Relaxed structures from a DFT study of interstitial H in amorphous In-Ga-Zn oxide (In:Ga:Zn = 2:1:1)

They can include metastable forms and reference structures, such as a clean host or a free molecule. Learned potentials proposed many of the starting structures, and made any amorphous part.

A periodic cell (Ga18HIn36O99Zn18, charge +1), relaxed in r2SCAN:
172
Lattice="13.1901 0 0 0 13.1901 0 0 0 13.1901" pbc="T T T"
O 1.956 1.365 0.104
O 6.492 4.07 0.15
O 12.999 12.917 0.079
In 7.048 2.053 0.189
O 11.044 1.778 0.314
O 4.386 6.472 0.254
O 1.274 10.306 0.353
O 9.995 11.458 0.427
O 2.82 4.31 0.493
Ga 9.342 4.879 0.525
In 5.682 11.554 0.596
O 11.151 4.965 0.701
In 9.784 9.495 0.67
Zn 4.714 4.468 0.809
O 4.72 2.296 1.015
Zn 7.158 7.299 0.979
O 11.798 8.806 1.111
O 4.2 10.109 1.137
Ga 1.947 2.91 1.184
O 8.734 3.192 1.189
O 0.128 3.258 1.185
O 2.065 7.185 1.529
Zn 12.449 1.519 1.613
In 3.96 8.103 1.595
In 0.574 11.801 1.71
O 8.265 5.801 1.845
Zn 9.876 1.816 1.942
O 8.501 8.505 1.964
O 4.423 12.841 2.003
O 7.086 1.119 2.123
O 7.133 11.339 2.125
Ga 5.231 1.25 2.421
O 5.838 7.878 2.539
In 11.999 4.543 2.576
O 9.773 0.063 2.739
In 7.463 3.977 2.688
O 5.504 4.609 2.848
Zn 6.951 9.543 2.827
Ga 8.007 12.809 2.824
O 13.164 0.321 2.917
O 2.456 2.482 2.884
O 12.274 10.902 2.931
Ga 12.036 9.091 2.958
O 11.248 2.672 3.062
O 2.005 11.173 3.057
In 9.147 6.992 3.411
H 2.423 9.358 3.351
Ga 3.582 12.031 3.419
In 1.667 6.708 3.511
O 3.005 8.62 3.649
O 0.536 4.933 3.677
O 10.835 5.854 3.739
O 0.019 7.991 3.83
In 11.416 12.602 3.949
Zn 1.343 1.328 3.963
In 3.787 3.632 3.993
In 5.423 6.415 3.996
O 10.518 8.578 4.024
O 5.137 1.978 4.06
O 3.42 5.693 4.198
O 4.762 10.836 4.193
O 8.321 3.009 4.277
O 7.589 13 4.648
O 7.418 9.782 4.699
O 2.701 13.182 4.68
Zn 10.244 2.732 4.754
O 7.467 6.605 4.786
Zn 1.299 11.639 4.849
Zn 9.348 9.718 5.091
In 11.869 7.086 5.226
Ga 3.934 9.464 5.182
In 6.794 1.97 5.305
O 10.313 11.321 5.311
O 10.692 0.902 5.444
O 4.81 7.816 5.517
In 6.274 11.506 5.502
O 0.661 2.092 5.581
In 0.332 4.118 5.613
O 12.904 12.261 5.663
O 2.407 10.314 5.774
O 3.186 3.008 5.932
O 11.485 3.682 5.963
O 5.971 3.913 6.082
In 6.935 8.371 6.203
O 5.258 0.082 6.282
O 0.308 6.101 6.279
In 9.165 12.913 6.253
Zn 12.408 1.1 6.382
In 3.306 0.896 6.531
Zn 7.391 5.274 6.464
O 10.419 6.454 6.613
O 12.127 8.705 6.802
O 5.338 9.96 6.814
In 11.875 10.807 6.803
O 8.845 9.054 6.94
O 7.807 1.307 7.016
Ga 4.436 3.719 7.1
O 8.779 4.122 7.083
Ga 10.524 4.707 7.128
O 7.607 11.73 7.21
O 6.507 6.781 7.491
In 4.239 7.15 7.459
Zn 0.514 7.565 7.544
In 2.082 10.52 7.738
Zn 10.225 7.901 7.805
O 2.35 8.231 7.767
O 10.405 11.945 7.931
In 6.329 0.07 8.049
O 3.91 5.195 8.047
O 2.465 12.742 7.988
O 4.509 2.133 8.087
O 12.662 1.112 8.276
O 0.114 10.924 8.438
In 8.241 2.68 8.544
In 8.748 10.457 8.572
O 11.244 4.444 8.828
Zn 0.609 12.944 8.868
O 9.97 1.64 8.973
In 5.273 10.061 8.966
Zn 7.08 7.269 9.328
O 4.617 8.129 9.252
O 10.558 9.294 9.291
O 9.045 6.999 9.447
Ga 10.113 13.067 9.383
In 11.868 2.541 9.52
O 3.091 10.397 9.531
O 5.414 12.072 9.539
O 0.383 7.881 9.573
O 7.205 9.331 9.56
O 6.696 1.377 9.671
Zn 12.508 9.647 9.728
O 8.044 4.196 9.842
Ga 4.978 2.172 9.877
O 8.602 12.132 9.868
Zn 4.225 5.275 9.972
In 2.564 8.286 10.033
In 3.288 12.42 10.166
In 9.864 5.147 10.329
Ga 10.011 8.091 10.632
O 5.108 3.752 10.704
O 5.908 6.401 10.667
O 1.245 12.787 10.678
O 3.785 1.161 10.782
O 11.017 0.18 10.98
O 3.116 6.454 10.987
O 11.217 6.747 11.012
Ga 13.024 6.749 11.001
In 7.119 12.855 11.125
O 13.143 2.248 11.233
O 10.668 3.306 11.256
In 6.876 4.741 11.434
Zn 7.336 9.373 11.591
O 12.214 10.032 11.63
O 0.45 5.189 11.733
Ga 10.152 1.621 11.938
Ga 4.851 7.42 11.884
O 3.542 8.88 11.873
Ga 0.747 0.776 11.974
O 8.391 1.24 12.005
O 9.16 8.828 12.018
O 8.746 5.518 12.145
O 6.796 11.083 12.139
O 0.796 7.766 12.223
In 11.459 11.858 12.334
O 3.632 11.957 12.309
In 12.351 3.75 12.551
O 6.329 8.204 12.741
O 5.941 0.349 12.755
In 3.905 0.869 12.85
In 2.129 6.098 12.882
Ga 3.026 10.329 12.895
Ga 13.127 9.139 13.006

A periodic cell (Ga18HIn36O99Zn18, charge +1), relaxed in HSE06:
172
Lattice="13.1901 0 0 0 13.1901 0 0 0 13.1901" pbc="T T T"
O 1.973 1.385 0.087
O 6.474 4.046 0.088
O 13.033 12.891 0.07
In 7.047 2.054 0.191
O 4.385 6.483 0.243
O 11.019 1.709 0.336
O 1.285 10.303 0.373
O 10.015 11.42 0.444
O 2.818 4.318 0.482
Ga 9.319 4.863 0.523
In 5.687 11.562 0.602
O 11.13 4.938 0.695
In 9.804 9.467 0.661
Zn 4.718 4.463 0.794
O 4.723 2.284 1.018
Zn 7.15 7.303 0.975
O 11.805 8.81 1.124
O 4.218 10.099 1.109
Ga 1.946 2.921 1.174
O 8.701 3.194 1.21
O 0.125 3.266 1.174
O 2.089 7.176 1.525
In 3.961 8.108 1.58
Zn 12.431 1.555 1.651
In 0.576 11.806 1.722
Zn 9.852 1.8 1.944
O 8.262 5.792 1.852
O 8.51 8.493 1.952
O 4.439 12.838 2.021
O 7.101 1.093 2.105
O 7.127 11.335 2.126
Ga 5.257 1.244 2.414
O 5.826 7.879 2.531
In 11.972 4.564 2.568
In 7.474 3.989 2.728
O 9.775 0.048 2.767
Zn 6.972 9.537 2.824
Ga 8.011 12.794 2.83
O 13.162 0.324 2.922
O 2.448 2.512 2.879
O 5.523 4.614 2.853
O 12.292 10.9 2.943
O 11.225 2.697 3.047
Ga 12.037 9.092 2.968
O 2.014 11.2 3.061
H 2.427 9.378 3.339
In 9.14 6.997 3.405
Ga 3.586 12.052 3.435
In 1.662 6.707 3.486
O 3.001 8.639 3.635
O 0.495 4.966 3.668
O 10.825 5.876 3.735
O 0.016 7.983 3.831
Zn 1.355 1.345 3.972
O 5.172 1.99 4.042
In 3.8 3.624 3.983
In 5.41 6.427 3.98
O 10.512 8.578 4.021
In 11.426 12.59 3.957
O 3.419 5.687 4.161
O 4.754 10.857 4.221
O 8.307 2.992 4.292
O 2.712 0.006 4.7
O 7.421 9.773 4.699
O 7.591 12.982 4.651
Zn 10.244 2.716 4.754
O 7.451 6.609 4.769
Zn 1.313 11.641 4.86
Zn 9.355 9.717 5.11
In 11.864 7.097 5.23
Ga 3.924 9.466 5.168
In 6.789 1.96 5.328
O 10.327 11.317 5.324
O 10.701 0.888 5.446
O 4.79 7.817 5.512
In 6.284 11.499 5.505
O 0.627 2.143 5.552
In 0.278 4.145 5.592
O 12.908 12.254 5.668
O 2.415 10.314 5.794
O 3.215 2.977 5.905
O 11.453 3.697 5.962
O 5.974 3.884 6.113
In 6.926 8.373 6.194
In 9.175 12.903 6.239
O 5.299 0.087 6.307
O 0.278 6.1 6.29
Zn 12.421 1.113 6.384
In 3.351 0.884 6.547
Zn 7.367 5.269 6.473
O 10.439 6.457 6.626
O 12.127 8.725 6.799
O 5.369 9.951 6.814
In 11.882 10.818 6.816
O 8.828 9.049 6.948
O 7.833 1.295 7.016
Ga 4.416 3.717 7.095
O 8.767 4.136 7.108
Ga 10.51 4.713 7.142
O 7.631 11.718 7.191
In 4.231 7.162 7.449
O 6.497 6.796 7.476
Zn 0.506 7.573 7.55
In 2.078 10.528 7.748
Zn 10.207 7.9 7.811
O 2.346 8.234 7.775
O 10.402 11.938 7.945
O 3.899 5.211 8.015
O 2.479 12.74 7.98
In 6.385 0.034 8.062
O 4.46 2.143 8.088
O 12.679 1.139 8.279
O 0.119 10.928 8.441
In 8.259 2.67 8.54
In 8.746 10.453 8.571
O 11.224 4.423 8.84
Zn 0.634 12.97 8.862
O 9.975 1.633 8.998
In 5.279 10.06 8.951
O 4.617 8.137 9.231
Zn 7.069 7.282 9.319
O 10.544 9.288 9.303
Ga 10.095 13.058 9.392
In 11.864 2.536 9.53
O 9.035 6.982 9.455
O 3.104 10.402 9.518
O 5.416 12.06 9.522
O 6.692 1.373 9.65
O 0.396 7.893 9.598
O 7.204 9.342 9.562
Zn 12.502 9.656 9.744
O 8.555 12.153 9.829
Ga 4.977 2.165 9.855
O 8.068 4.157 9.861
Zn 4.203 5.28 9.951
In 2.577 8.29 10.017
In 3.305 12.416 10.168
In 9.861 5.132 10.343
O 5.111 3.759 10.642
Ga 9.998 8.073 10.631
O 5.897 6.4 10.655
O 1.277 12.817 10.667
O 3.819 1.144 10.785
O 10.982 0.148 10.997
O 3.106 6.463 10.978
O 11.216 6.738 10.992
Ga 13.023 6.755 11.012
In 7.121 12.867 11.14
O 13.121 2.234 11.245
O 10.678 3.296 11.28
In 6.865 4.739 11.398
Zn 7.342 9.393 11.601
O 12.229 10.054 11.65
O 0.45 5.19 11.729
Ga 10.151 1.612 11.947
Ga 4.848 7.421 11.875
O 3.527 8.88 11.86
Ga 0.759 0.775 11.979
O 8.384 1.246 12.01
O 9.166 8.819 12.019
O 8.735 5.498 12.143
O 6.804 11.104 12.152
O 0.765 7.745 12.265
O 3.628 11.962 12.308
In 11.465 11.866 12.367
In 12.363 3.757 12.545
O 6.332 8.196 12.719
O 5.94 0.352 12.762
In 3.912 0.87 12.844
In 2.134 6.102 12.874
Ga 3.028 10.332 12.889
Ga 13.133 9.149 13.017

A periodic cell (Ga18HIn36O99Zn18, charge -1), relaxed in r2SCAN:
172
Lattice="13.1901 0 0 0 13.1901 0 0 0 13.1901" pbc="T T T"
O 1.935 1.361 0.089
O 6.465 4.084 0.112
In 7.025 2.07 0.199
O 4.364 6.497 0.237
O 11.03 1.833 0.299
O 1.28 10.331 0.323
O 9.963 11.478 0.348
O 2.84 4.26 0.386
Ga 9.308 4.899 0.53
In 5.687 11.572 0.616
O 11.122 4.991 0.676
In 9.781 9.529 0.703
Zn 4.705 4.499 0.806
O 4.736 2.284 1.018
Zn 7.126 7.334 0.99
O 11.802 8.851 1.105
O 4.212 10.11 1.082
Ga 1.939 2.92 1.164
O 8.683 3.224 1.211
O 0.131 3.33 1.152
O 1.997 7.099 1.46
Zn 12.413 1.636 1.639
In 3.869 8.124 1.588
In 0.586 11.879 1.645
O 8.244 5.832 1.837
Zn 9.837 1.847 1.931
O 8.492 8.53 1.971
O 4.422 12.819 2.028
O 7.086 1.081 2.097
O 7.175 11.327 2.098
Ga 5.235 1.223 2.424
O 5.828 7.903 2.494
In 11.987 4.621 2.556
O 9.778 0.088 2.714
In 7.419 4.043 2.723
O 13.154 0.39 2.846
O 5.458 4.676 2.81
Zn 6.909 9.555 2.837
Ga 8.017 12.802 2.827
O 2.431 2.495 2.863
O 12.285 10.952 2.87
O 11.219 2.742 3.022
Ga 12.053 9.132 2.967
O 1.964 11.297 3.034
In 9.106 7.03 3.428
In 1.683 6.731 3.486
O 3.103 8.33 3.55
Ga 3.543 12.064 3.501
O 0.525 4.969 3.649
O 10.782 5.871 3.728
O 13.146 7.919 3.78
In 11.446 12.676 3.928
Zn 1.365 1.254 3.979
O 5.2 2.042 4.02
In 3.769 3.61 3.989
In 5.311 6.499 3.977
O 10.516 8.611 4.021
O 4.788 10.81 4.131
O 8.305 3.024 4.258
O 3.396 5.63 4.311
O 7.578 12.987 4.639
O 2.822 0.124 4.664
Zn 10.233 2.779 4.734
O 7.434 9.787 4.69
Zn 0.984 11.127 4.699
O 7.412 6.603 4.758
Ga 3.811 9.367 4.855
Zn 9.355 9.755 5.096
In 11.824 7.098 5.235
In 6.806 1.961 5.316
H 13.138 9.964 5.305
O 10.339 11.354 5.258
O 10.668 0.966 5.421
O 0.654 2.155 5.524
O 4.848 7.915 5.539
In 6.258 11.471 5.527
In 0.326 4.153 5.579
O 12.924 12.461 5.589
O 2.57 10.405 5.697
O 3.204 2.997 5.935
O 11.473 3.73 5.926
O 6 3.888 6.117
In 6.941 8.41 6.236
In 9.203 12.923 6.225
O 5.305 0.079 6.308
Zn 12.447 1.106 6.339
O 0.258 6.107 6.293
Zn 7.386 5.296 6.429
In 3.344 0.895 6.532
O 10.3 6.451 6.547
In 11.985 10.795 6.653
O 8.869 9.068 6.936
O 7.834 1.31 7.013
O 12.008 8.598 6.97
O 5.568 9.989 6.963
Ga 4.435 3.741 7.089
O 8.763 4.121 7.061
Ga 10.499 4.727 7.096
O 7.69 11.756 7.186
In 4.237 7.208 7.431
O 6.514 6.787 7.492
Zn 0.483 7.574 7.549
In 2.154 10.538 7.649
O 2.328 8.259 7.73
Zn 10.238 7.9 7.803
O 10.475 11.937 7.904
O 3.909 5.24 8.008
O 2.496 12.753 7.984
In 6.402 0.04 8.062
O 4.49 2.157 8.086
O 12.685 1.148 8.251
O 0.167 10.923 8.359
In 8.239 2.696 8.527
In 8.785 10.471 8.556
O 11.233 4.472 8.797
Zn 0.607 12.932 8.8
O 9.979 1.66 8.95
In 5.32 10.073 9.037
O 4.606 8.144 9.245
Zn 7.094 7.285 9.317
Ga 10.141 13.078 9.327
O 9.062 7.019 9.441
O 10.534 9.348 9.354
In 11.872 2.566 9.485
O 3.112 10.423 9.487
O 0.393 7.901 9.568
O 7.256 9.337 9.603
Zn 12.497 9.673 9.647
O 5.446 12.103 9.576
O 6.706 1.402 9.661
O 8.044 4.22 9.82
O 8.598 12.182 9.821
Ga 4.983 2.183 9.859
Zn 4.235 5.316 9.929
In 2.557 8.318 10.003
In 3.284 12.447 10.133
In 9.863 5.164 10.313
Ga 10.009 8.114 10.649
O 1.238 12.82 10.625
O 5.107 3.781 10.654
O 5.905 6.421 10.651
O 3.786 1.185 10.775
O 11.005 0.192 10.953
O 3.105 6.47 10.953
O 11.214 6.758 11.005
Ga 13.019 6.779 10.986
In 7.133 12.867 11.13
O 13.134 2.274 11.211
O 10.661 3.315 11.221
In 6.867 4.755 11.409
Zn 7.369 9.389 11.618
O 12.244 10.034 11.585
O 0.431 5.197 11.683
O 3.541 8.908 11.829
Ga 0.734 0.791 11.935
Ga 10.151 1.629 11.917
Ga 4.842 7.441 11.873
O 8.386 1.264 12.015
O 8.74 5.511 12.129
O 9.169 8.794 12.071
O 6.804 11.098 12.15
O 0.789 7.778 12.21
In 11.454 11.838 12.273
O 3.606 11.986 12.275
In 12.328 3.773 12.527
O 5.933 0.357 12.742
O 6.333 8.206 12.712
In 3.896 0.881 12.842
In 2.12 6.069 12.834
Ga 3.028 10.352 12.865
Ga 13.132 9.157 12.993
O 12.977 12.915 13.189

A periodic cell (Ga18HIn36O99Zn18, charge -1), relaxed in HSE06:
172
Lattice="13.1901 0 0 0 13.1901 0 0 0 13.1901" pbc="T T T"
O 1.954 1.385 0.066
O 6.447 4.055 0.052
In 7.021 2.067 0.198
O 4.366 6.514 0.232
O 11.008 1.776 0.314
O 1.29 10.332 0.339
O 2.84 4.278 0.392
O 9.994 11.438 0.374
Ga 9.29 4.883 0.526
In 5.694 11.577 0.626
O 11.105 4.963 0.672
In 9.807 9.494 0.692
Zn 4.714 4.501 0.797
O 4.735 2.269 1.016
Zn 7.12 7.337 0.989
O 0.129 3.331 1.139
O 11.813 8.854 1.12
O 4.229 10.101 1.056
Ga 1.942 2.93 1.154
O 8.653 3.224 1.224
O 2.018 7.1 1.453
In 3.872 8.131 1.586
Zn 12.401 1.66 1.663
In 0.583 11.88 1.657
O 8.246 5.822 1.842
Zn 9.82 1.835 1.929
O 8.508 8.518 1.962
O 4.44 12.814 2.049
O 7.096 1.063 2.082
O 7.165 11.326 2.108
Ga 5.253 1.219 2.418
In 11.964 4.636 2.547
O 5.824 7.904 2.492
O 9.776 0.079 2.741
O 13.147 0.391 2.849
In 7.431 4.05 2.752
O 5.483 4.679 2.808
Zn 6.938 9.547 2.836
Ga 8.018 12.794 2.834
O 2.427 2.517 2.855
O 12.298 10.952 2.882
O 11.198 2.764 3.01
Ga 12.055 9.135 2.983
O 1.967 11.328 3.041
In 9.104 7.03 3.422
In 1.681 6.734 3.461
O 3.106 8.327 3.543
Ga 3.545 12.082 3.515
O 0.491 4.999 3.638
O 10.782 5.895 3.719
O 13.149 7.922 3.788
In 11.452 12.669 3.937
Zn 1.373 1.27 3.986
O 5.23 2.055 4.005
In 3.78 3.603 3.978
In 5.305 6.506 3.965
O 10.511 8.611 4.022
O 4.767 10.825 4.168
O 8.292 3.017 4.272
O 3.402 5.623 4.26
O 7.576 12.975 4.643
O 2.838 0.143 4.679
Zn 10.231 2.765 4.734
O 7.405 6.605 4.744
O 7.435 9.782 4.694
Zn 0.981 11.134 4.705
Ga 3.795 9.367 4.853
Zn 9.36 9.754 5.112
In 11.826 7.107 5.238
In 6.802 1.96 5.335
H 13.11 9.963 5.306
O 10.349 11.352 5.272
O 10.67 0.955 5.424
O 0.629 2.197 5.5
O 4.833 7.912 5.538
In 6.263 11.469 5.529
In 0.282 4.176 5.555
O 12.921 12.466 5.595
O 2.547 10.376 5.713
O 3.228 2.979 5.909
O 11.449 3.743 5.924
O 6.001 3.867 6.147
In 6.934 8.412 6.227
In 9.209 12.915 6.215
O 5.334 0.081 6.334
Zn 12.457 1.119 6.338
O 0.241 6.105 6.296
Zn 7.369 5.294 6.439
In 3.379 0.889 6.543
O 10.322 6.452 6.555
In 11.994 10.802 6.658
O 8.854 9.063 6.944
O 7.852 1.303 7.011
O 12.008 8.607 6.972
O 5.588 9.989 6.959
Ga 4.417 3.743 7.085
O 8.755 4.132 7.083
Ga 10.49 4.731 7.108
O 7.708 11.746 7.17
In 4.235 7.218 7.427
O 6.51 6.803 7.481
Zn 0.482 7.574 7.557
O 2.329 8.257 7.744
In 2.146 10.544 7.658
Zn 10.238 7.908 7.798
O 10.467 11.933 7.918
O 3.903 5.255 7.984
O 2.509 12.751 7.976
In 6.449 0.01 8.072
O 4.439 2.17 8.086
O 12.702 1.177 8.251
O 0.168 10.928 8.358
In 8.254 2.686 8.523
In 8.784 10.467 8.554
O 11.215 4.45 8.807
Zn 0.628 12.956 8.792
O 9.98 1.651 8.976
In 5.325 10.074 9.02
O 4.611 8.153 9.23
Zn 7.084 7.297 9.313
Ga 10.118 13.068 9.338
O 9.051 7 9.45
O 10.522 9.341 9.362
In 11.866 2.56 9.493
O 3.124 10.427 9.472
O 6.699 1.398 9.636
O 0.405 7.909 9.59
O 7.255 9.35 9.604
O 5.451 12.091 9.564
Zn 12.492 9.679 9.66
Ga 4.981 2.178 9.836
O 8.065 4.181 9.838
O 8.553 12.196 9.791
Zn 4.214 5.321 9.916
In 2.571 8.319 9.988
In 3.296 12.444 10.13
In 9.859 5.15 10.323
O 5.111 3.786 10.596
O 5.893 6.421 10.645
Ga 9.998 8.095 10.642
O 1.264 12.849 10.613
O 3.818 1.168 10.774
O 3.088 6.477 10.946
O 10.969 0.162 10.97
O 11.214 6.748 10.983
Ga 13.019 6.783 10.997
In 7.125 12.873 11.138
O 13.114 2.262 11.219
O 10.669 3.307 11.242
In 6.857 4.752 11.375
Zn 7.378 9.409 11.625
O 12.257 10.057 11.602
O 0.43 5.199 11.689
O 3.531 8.909 11.816
Ga 0.747 0.793 11.935
Ga 10.145 1.622 11.922
Ga 4.846 7.448 11.872
O 8.376 1.265 12.015
O 8.729 5.491 12.126
O 9.179 8.791 12.066
O 0.759 7.763 12.245
O 6.816 11.117 12.168
In 11.461 11.848 12.304
O 3.597 11.99 12.269
In 12.337 3.777 12.522
O 5.931 0.355 12.748
O 6.343 8.2 12.694
In 3.902 0.878 12.833
In 2.124 6.078 12.83
Ga 3.031 10.355 12.858
Ga 13.139 9.169 13.003
O 13.012 12.896 13.181

A periodic cell (Ga18HIn36O99Zn18, charge +1), relaxed in r2SCAN:
172
Lattice="13.1901 0 0 0 13.1901 0 0 0 13.1901" pbc="T T T"
O 1.954 1.316 0.132
O 6.506 4.067 0.137
O 12.978 12.909 0.051
In 7.11 2.074 0.183
O 4.399 6.423 0.206
O 11.039 1.794 0.33
O 2.85 4.204 0.346
O 1.259 10.328 0.309
Ga 9.356 4.902 0.526
O 10.029 11.451 0.476
In 5.68 11.666 0.593
O 11.167 4.984 0.692
In 9.796 9.487 0.693
Zn 4.718 4.446 0.795
O 4.73 2.31 1.034
Zn 7.134 7.32 0.979
O 11.824 8.845 1.119
Ga 1.954 2.898 1.184
O 8.742 3.224 1.21
O 0.145 3.286 1.177
O 4.008 10.101 1.212
O 1.987 6.995 1.447
In 3.873 7.952 1.566
Zn 12.43 1.58 1.65
In 0.612 11.865 1.671
O 8.274 5.837 1.826
H 3.394 10.445 1.917
Zn 9.856 1.822 1.964
O 8.488 8.521 1.965
O 7.134 1.098 2.093
O 7.113 11.334 2.106
O 4.499 12.846 2.064
Ga 5.299 1.273 2.411
O 5.818 7.891 2.484
In 12.001 4.582 2.577
In 7.462 4.052 2.696
O 9.775 0.06 2.759
O 5.491 4.647 2.835
Zn 6.932 9.539 2.825
Ga 8.009 12.783 2.845
O 13.168 0.352 2.909
O 2.457 2.491 2.889
O 2.166 11.313 2.911
Ga 12.081 9.107 2.968
O 12.438 10.907 3.011
O 11.252 2.699 3.053
In 9.129 7.025 3.419
In 1.681 6.707 3.498
O 3.071 8.347 3.478
Ga 3.638 12.203 3.565
O 0.525 4.944 3.692
O 10.804 5.865 3.737
O 0.01 7.963 3.832
In 11.439 12.611 3.946
Zn 1.327 1.361 3.984
In 3.812 3.618 4.005
In 5.346 6.488 4.003
O 10.527 8.611 3.999
O 5.154 1.957 4.065
O 8.335 3.022 4.245
O 4.711 10.835 4.226
O 3.417 5.638 4.288
O 7.426 9.797 4.685
Zn 1.243 11.533 4.697
O 7.559 12.981 4.654
O 2.649 0.029 4.756
Zn 10.259 2.753 4.753
O 7.431 6.625 4.767
Ga 3.714 9.353 4.839
Zn 9.357 9.736 5.084
In 11.862 7.088 5.219
In 6.821 2.002 5.293
O 10.332 11.337 5.296
O 10.711 0.918 5.444
O 4.805 7.934 5.529
O 0.651 2.119 5.601
In 0.33 4.141 5.627
In 6.253 11.453 5.562
O 12.937 12.263 5.632
O 2.331 10.245 5.679
O 3.193 3 5.945
O 11.477 3.712 5.956
O 5.976 3.923 6.061
In 6.932 8.417 6.228
In 9.177 12.928 6.234
O 5.223 0.03 6.311
O 0.286 6.111 6.302
Zn 12.428 1.085 6.394
Zn 7.382 5.305 6.436
In 3.307 0.923 6.58
O 10.405 6.476 6.605
O 12.125 8.72 6.795
In 11.903 10.823 6.787
O 8.868 9.078 6.935
O 7.807 1.331 6.999
O 5.562 9.973 6.996
Ga 4.441 3.757 7.084
O 8.77 4.147 7.068
Ga 10.517 4.731 7.123
O 7.666 11.783 7.226
O 6.509 6.799 7.489
In 4.261 7.23 7.454
Zn 0.523 7.593 7.524
In 2.156 10.525 7.676
Zn 10.252 7.93 7.795
O 2.36 8.27 7.768
O 10.439 11.95 7.929
In 6.343 0.079 8.041
O 3.933 5.248 8.016
O 2.494 12.732 8.003
O 4.531 2.167 8.08
O 12.69 1.093 8.29
O 0.169 10.916 8.409
In 8.263 2.695 8.526
In 8.761 10.468 8.57
O 11.245 4.445 8.819
Zn 0.618 12.902 8.883
O 9.986 1.638 8.955
In 5.329 10.066 9.067
Zn 7.115 7.276 9.317
O 4.615 8.139 9.302
O 10.569 9.305 9.295
O 9.068 7.003 9.441
Ga 10.135 13.068 9.376
In 11.883 2.542 9.509
O 0.384 7.891 9.544
O 3.108 10.416 9.532
O 7.262 9.327 9.625
O 5.452 12.105 9.584
O 6.719 1.393 9.66
Zn 12.521 9.661 9.698
O 8.067 4.194 9.843
Ga 5.008 2.197 9.863
Zn 4.265 5.304 9.929
O 8.645 12.118 9.906
In 2.554 8.302 10.026
In 3.319 12.443 10.144
In 9.881 5.156 10.326
Ga 10.009 8.108 10.632
O 5.118 3.775 10.693
O 5.945 6.408 10.659
O 1.285 12.774 10.696
O 3.791 1.19 10.755
O 11.043 0.183 10.975
O 3.138 6.467 10.963
O 11.215 6.764 11.023
Ga 13.017 6.768 10.967
In 7.13 12.866 11.11
O 13.157 2.246 11.235
O 10.686 3.303 11.246
In 6.895 4.743 11.427
Zn 7.351 9.39 11.638
O 12.21 10.029 11.607
O 0.43 5.184 11.661
Ga 10.182 1.619 11.937
Ga 4.857 7.41 11.851
O 3.546 8.888 11.895
Ga 0.744 0.768 11.976
O 8.422 1.229 12.002
O 9.17 8.827 12.041
O 8.762 5.521 12.139
O 0.811 7.782 12.174
O 6.767 11.104 12.159
In 11.44 11.841 12.32
O 3.706 11.967 12.352
In 12.356 3.755 12.545
O 5.945 0.412 12.726
In 3.914 0.958 12.814
In 2.111 6.005 12.801
O 6.28 8.246 12.755
Ga 2.956 10.359 12.78
Ga 13.122 9.13 12.98
